Relaxed structures from a DFT study of SiI2N(CH3)2 adsorbed on Si-terminated C54-TiSi2(111)

They can include metastable forms and reference structures, such as a clean host or a free molecule. Learned potentials proposed many of the starting structures, and made any amorphous part.

A slab (C2H6I2NSi49Ti24), relaxed in rev-vdW-DF2 with the first 30 atoms held:
84
Lattice="11.8869 0 0 -3.2621 11.4608 0 0 0 25" pbc="T T F"
Si 0.07 2.651 6
Si 6.014 2.651 6
Si 2.945 6.471 6
Si 8.889 6.471 6
Si -0.123 10.292 6
Si 5.82 10.292 6
Si 3.042 1.896 6.934
Si 8.986 1.896 6.934
Si -0.026 5.716 6.934
Si 5.917 5.716 6.934
Si 2.849 9.536 6.934
Si 8.792 9.536 6.934
Ti 5.072 0.384 7.256
Ti 11.016 0.384 7.256
Ti 2.004 4.204 7.256
Ti 7.947 4.204 7.256
Ti -1.065 8.024 7.256
Ti 4.879 8.024 7.256
Ti -0.968 3.448 8.19
Ti 4.975 3.448 8.19
Ti 1.907 7.269 8.19
Ti 7.85 7.269 8.19
Ti -1.162 11.089 8.19
Ti 4.782 11.089 8.19
Si 1.062 1.936 8.512
Si 7.005 1.936 8.512
Si 3.937 5.757 8.512
Si 9.88 5.757 8.512
Si 0.868 9.577 8.512
Si 6.812 9.577 8.512
Si 9.929 1.223 9.437
Si 4.001 1.214 9.461
Si 0.922 5.028 9.456
Si 6.871 5.032 9.459
Si 3.799 8.843 9.459
Si -2.138 8.852 9.462
Si 2.917 3.451 9.735
Si 8.866 3.462 9.725
Si -0.144 7.276 9.736
Si 5.793 7.271 9.735
Si 2.734 11.094 9.735
Si 8.676 11.094 9.732
Si 5.895 2.701 10.544
Si 2.818 6.515 10.547
Si 8.776 6.515 10.545
Si -0.235 10.355 10.532
Si 5.707 10.355 10.527
Si -0.075 2.709 10.557
Ti 1.987 1.193 11.14
Ti 7.94 1.192 11.127
Ti -1.077 5.005 11.113
Ti 4.871 5.002 11.125
Ti 1.799 8.824 11.14
Ti 7.74 8.812 11.121
Ti 10.888 0.44 11.925
Ti 4.935 0.45 11.893
Ti 1.834 4.234 11.906
Ti 7.828 4.253 11.9
Ti -1.196 8.084 11.905
Ti 4.735 8.075 11.911
Si 3.824 2.754 12.268
Si 9.853 2.761 12.253
Si 0.75 6.554 12.262
Si 6.694 6.553 12.252
Si -2.333 10.371 12.262
Si 3.633 10.399 12.258
Si 6.172 2.592 12.907
Si 3.082 6.395 12.908
Si 9.02 6.446 12.909
Si 0.015 10.23 12.888
Si 5.96 10.212 12.869
Si 0.31 2.482 13.029
Si 10.994 0.451 14.474
H 2.045 0.682 14.707
N 0.311 1.898 14.929
H 2.351 2.352 15.259
C 1.672 1.488 15.352
H 10.77 3.394 15.435
I 8.874 1.078 15.77
C -0.154 3.01 15.794
H 0.592 3.82 15.753
I 8.536 9.946 15.875
H 1.653 1.136 16.394
H -0.27 2.662 16.832

A slab (C2H6I2NSi49Ti24), relaxed in rev-vdW-DF2 with the first 30 atoms held:
84
Lattice="11.8869 0 0 -3.2621 11.4608 0 0 0 25" pbc="T T F"
Si 0.07 2.651 6
Si 6.014 2.651 6
Si 2.945 6.471 6
Si 8.889 6.471 6
Si -0.123 10.292 6
Si 5.82 10.292 6
Si 3.042 1.896 6.934
Si 8.986 1.896 6.934
Si -0.026 5.716 6.934
Si 5.917 5.716 6.934
Si 2.849 9.536 6.934
Si 8.792 9.536 6.934
Ti 5.072 0.384 7.256
Ti 11.016 0.384 7.256
Ti 2.004 4.204 7.256
Ti 7.947 4.204 7.256
Ti -1.065 8.024 7.256
Ti 4.879 8.024 7.256
Ti -0.968 3.448 8.19
Ti 4.975 3.448 8.19
Ti 1.907 7.269 8.19
Ti 7.85 7.269 8.19
Ti -1.162 11.089 8.19
Ti 4.782 11.089 8.19
Si 1.062 1.936 8.512
Si 7.005 1.936 8.512
Si 3.937 5.757 8.512
Si 9.88 5.757 8.512
Si 0.868 9.577 8.512
Si 6.812 9.577 8.512
Si 3.986 1.223 9.437
Si 9.944 1.213 9.461
Si 0.927 5.032 9.459
Si 6.865 5.028 9.456
Si -2.145 8.842 9.459
Si 3.806 8.851 9.461
Si 2.922 3.462 9.725
Si 8.861 3.451 9.735
Si -0.15 7.271 9.735
Si 5.8 7.275 9.736
Si 2.732 11.094 9.732
Si 8.677 11.094 9.735
Si -0.049 2.701 10.544
Si 2.833 6.515 10.545
Si 8.761 6.515 10.547
Si -0.237 10.355 10.527
Si 5.709 10.355 10.532
Si 5.869 2.708 10.556
Ti 1.996 1.192 11.127
Ti 7.93 1.193 11.14
Ti -1.072 5.002 11.125
Ti 4.866 5.005 11.114
Ti 1.796 8.811 11.121
Ti 7.742 8.824 11.14
Ti 4.945 0.44 11.925
Ti 10.878 0.45 11.894
Ti 7.778 4.234 11.906
Ti 1.884 4.252 11.9
Ti -1.209 8.074 11.912
Ti 4.748 8.084 11.904
Si 3.909 2.761 12.253
Si 9.768 2.754 12.269
Si 0.751 6.553 12.252
Si 6.694 6.554 12.262
Si -2.311 10.4 12.258
Si 3.61 10.37 12.26
Si 0.228 2.592 12.907
Si 3.076 6.446 12.91
Si 9.025 6.395 12.909
Si 0.017 10.212 12.869
Si 5.957 10.231 12.888
Si 6.253 2.483 13.028
Si 5.05 0.455 14.475
H 7.989 0.687 14.713
N 6.253 1.903 14.928
H 8.292 2.361 15.258
C 7.614 1.496 15.354
H 4.823 3.399 15.432
H 6.532 3.828 15.747
I 2.93 1.082 15.77
C 5.786 3.017 15.791
I 2.594 9.951 15.876
H 7.593 1.149 16.397
H 5.673 2.67 16.829

A slab (C2H6I2NSi49Ti24), relaxed in rev-vdW-DF2 with the first 30 atoms held:
84
Lattice="11.8869 0 0 -3.2621 11.4608 0 0 0 25" pbc="T T F"
Si 0.07 2.651 6
Si 6.014 2.651 6
Si 2.945 6.471 6
Si 8.889 6.471 6
Si -0.123 10.292 6
Si 5.82 10.292 6
Si 3.042 1.896 6.934
Si 8.986 1.896 6.934
Si -0.026 5.716 6.934
Si 5.917 5.716 6.934
Si 2.849 9.536 6.934
Si 8.792 9.536 6.934
Ti 5.072 0.384 7.256
Ti 11.016 0.384 7.256
Ti 2.004 4.204 7.256
Ti 7.947 4.204 7.256
Ti -1.065 8.024 7.256
Ti 4.879 8.024 7.256
Ti -0.968 3.448 8.19
Ti 4.975 3.448 8.19
Ti 1.907 7.269 8.19
Ti 7.85 7.269 8.19
Ti -1.162 11.089 8.19
Ti 4.782 11.089 8.19
Si 1.062 1.936 8.512
Si 7.005 1.936 8.512
Si 3.937 5.757 8.512
Si 9.88 5.757 8.512
Si 0.868 9.577 8.512
Si 6.812 9.577 8.512
Si -2.159 8.855 9.443
Si 4.001 1.203 9.461
Si 9.938 1.213 9.456
Si 0.932 5.032 9.463
Si 6.866 5.019 9.452
Si 3.808 8.848 9.461
Si 2.926 3.449 9.74
Si 8.862 3.453 9.724
Si -0.151 7.269 9.74
Si 5.802 7.271 9.725
Si 2.732 11.088 9.738
Si 8.672 11.101 9.728
Si -0.047 2.7 10.545
Si 2.84 6.515 10.536
Si -0.244 10.323 10.539
Si 5.699 10.344 10.543
Si 5.888 2.694 10.553
Si 8.751 6.541 10.56
Ti 1.996 1.176 11.129
Ti 7.936 1.181 11.126
Ti -1.086 5.01 11.126
Ti 4.881 5.009 11.145
Ti 1.812 8.815 11.132
Ti 7.734 8.832 11.106
Ti 4.941 0.441 11.903
Ti 10.87 0.449 11.898
Ti 1.871 4.268 11.901
Ti 7.814 4.253 11.891
Ti -1.23 8.056 11.944
Ti 4.771 8.07 11.903
Si 9.772 2.744 12.243
Si -2.327 10.394 12.219
Si 3.826 2.747 12.266
Si 0.737 6.564 12.263
Si 6.817 6.58 12.262
Si 3.631 10.374 12.271
Si 0.233 2.59 12.902
Si 6.164 2.611 12.919
Si 3.064 6.451 12.902
Si 0.022 10.235 12.893
Si 5.976 10.226 12.904
Si 9.144 6.255 13.013
Si -1.305 7.882 14.501
H -0.507 5.061 14.647
N 9.632 6.249 14.931
H 9.923 4.166 15.166
C -1.392 5.099 15.296
H 7.744 7.052 15.498
H 7.94 5.291 15.749
I -2.697 9.661 15.712
C 8.443 6.269 15.815
I 0.739 7.821 16.026
H -1.064 5.198 16.342
H 8.749 6.459 16.855

A slab (C2H6I2NSi49Ti24), relaxed in rev-vdW-DF2 with the first 30 atoms held:
84
Lattice="11.8869 0 0 -3.2621 11.4608 0 0 0 25" pbc="T T F"
Si 0.07 2.651 6
Si 6.014 2.651 6
Si 2.945 6.471 6
Si 8.889 6.471 6
Si -0.123 10.292 6
Si 5.82 10.292 6
Si 3.042 1.896 6.934
Si 8.986 1.896 6.934
Si -0.026 5.716 6.934
Si 5.917 5.716 6.934
Si 2.849 9.536 6.934
Si 8.792 9.536 6.934
Ti 5.072 0.384 7.256
Ti 11.016 0.384 7.256
Ti 2.004 4.204 7.256
Ti 7.947 4.204 7.256
Ti -1.065 8.024 7.256
Ti 4.879 8.024 7.256
Ti -0.968 3.448 8.19
Ti 4.975 3.448 8.19
Ti 1.907 7.269 8.19
Ti 7.85 7.269 8.19
Ti -1.162 11.089 8.19
Ti 4.782 11.089 8.19
Si 1.062 1.936 8.512
Si 7.005 1.936 8.512
Si 3.937 5.757 8.512
Si 9.88 5.757 8.512
Si 0.868 9.577 8.512
Si 6.812 9.577 8.512
Si 9.923 1.219 9.44
Si 3.986 1.209 9.467
Si 0.93 5.035 9.458
Si 6.865 5.035 9.455
Si 3.793 8.848 9.457
Si -2.15 8.854 9.476
Si 2.922 3.45 9.739
Si 8.861 3.46 9.732
Si -0.149 7.273 9.738
Si 5.791 7.277 9.735
Si 2.729 11.1 9.73
Si 8.68 11.101 9.777
Si -0.064 2.697 10.513
Si 5.891 2.703 10.543
Si 2.823 6.527 10.544
Si 8.763 6.525 10.54
Si -0.257 10.331 10.481
Si 5.706 10.35 10.517
Ti 7.93 1.181 11.13
Ti -1.076 4.995 11.123
Ti 4.866 5.009 11.128
Ti 1.787 8.828 11.139
Ti 1.978 1.172 11.191
Ti 7.749 8.837 11.156
Ti 4.931 0.47 11.886
Ti 10.868 0.462 11.948
Ti 1.867 4.281 11.889
Ti 7.789 4.27 11.893
Ti -1.215 8.093 11.897
Ti 4.741 8.1 11.907
Si 3.598 10.403 12.248
Si 3.8 2.755 12.275
Si 9.743 2.766 12.251
Si 0.731 6.57 12.263
Si 6.694 6.576 12.258
Si -2.475 10.282 12.735
Si -0.059 10.3 12.788
Si 6.145 2.611 12.906
Si 0.19 2.655 12.886
Si 3.069 6.449 12.906
Si 9.044 6.396 12.887
Si 5.899 10.29 12.87
Si 11.08 0.241 14.467
H 7.608 8.739 14.65
N -2.826 10.299 14.781
H 9.238 8.232 15.17
H 2.134 0.041 15.254
C 8.477 9.022 15.26
H -0.942 9.746 15.561
C -1.637 10.599 15.614
I 0.164 2.248 15.905
I 5.866 11.209 16.084
H 8.163 9.122 16.31
H -1.942 10.754 16.661

A slab (C2H6I2NSi49Ti24), relaxed in rev-vdW-DF2 with the first 30 atoms held:
84
Lattice="11.8869 0 0 -3.2621 11.4608 0 0 0 25" pbc="T T F"
Si 0.07 2.651 6
Si 6.014 2.651 6
Si 2.945 6.471 6
Si 8.889 6.471 6
Si -0.123 10.292 6
Si 5.82 10.292 6
Si 3.042 1.896 6.934
Si 8.986 1.896 6.934
Si -0.026 5.716 6.934
Si 5.917 5.716 6.934
Si 2.849 9.536 6.934
Si 8.792 9.536 6.934
Ti 5.072 0.384 7.256
Ti 11.016 0.384 7.256
Ti 2.004 4.204 7.256
Ti 7.947 4.204 7.256
Ti -1.065 8.024 7.256
Ti 4.879 8.024 7.256
Ti -0.968 3.448 8.19
Ti 4.975 3.448 8.19
Ti 1.907 7.269 8.19
Ti 7.85 7.269 8.19
Ti -1.162 11.089 8.19
Ti 4.782 11.089 8.19
Si 1.062 1.936 8.512
Si 7.005 1.936 8.512
Si 3.937 5.757 8.512
Si 9.88 5.757 8.512
Si 0.868 9.577 8.512
Si 6.812 9.577 8.512
Si 0.91 5.035 9.443
Si 4.001 1.211 9.462
Si 9.935 1.199 9.452
Si 6.876 5.028 9.461
Si 3.807 8.844 9.461
Si -2.142 8.854 9.456
Si 2.917 3.449 9.74
Si 8.87 3.451 9.726
Si -0.147 7.281 9.729
Si 5.801 7.268 9.738
Si 2.732 11.09 9.74
Si 8.669 11.094 9.724
Si 5.909 2.695 10.536
Si 2.825 6.502 10.539
Si 8.768 6.525 10.543
Si -0.24 10.341 10.545
Si -0.068 2.721 10.56
Si 5.694 10.335 10.553
Ti 1.983 1.19 11.125
Ti 7.95 1.189 11.145
Ti -1.085 5.013 11.105
Ti 4.88 4.995 11.132
Ti 1.802 8.817 11.129
Ti 7.742 8.822 11.126
Ti 4.939 0.448 11.902
Ti 10.883 0.433 11.891
Ti 1.838 4.236 11.944
Ti 7.84 4.25 11.904
Ti -1.211 8.09 11.897
Ti 4.747 8.082 11.903
Si 0.741 6.574 12.219
Si -2.309 10.385 12.243
Si 3.805 2.744 12.263
Si 9.887 2.76 12.263
Si 6.7 6.554 12.27
Si 3.632 10.388 12.266
Si 6.133 2.632 12.902
Si 3.09 6.415 12.894
Si 9.045 6.406 12.904
Si 0.04 10.23 12.902
Si 5.97 10.252 12.92
Si 0.328 2.433 13.012
Si 1.763 4.06 14.5
H 2.577 1.246 14.639
N 0.823 2.422 14.93
H 1.126 0.34 15.155
C 1.692 1.276 15.29
H 10.82 3.214 15.505
H 11.025 1.452 15.749
I 0.359 5.831 15.71
C -0.364 2.433 15.818
I 3.807 4.012 16.026
H 2.02 1.373 16.335
H -0.055 2.621 16.857
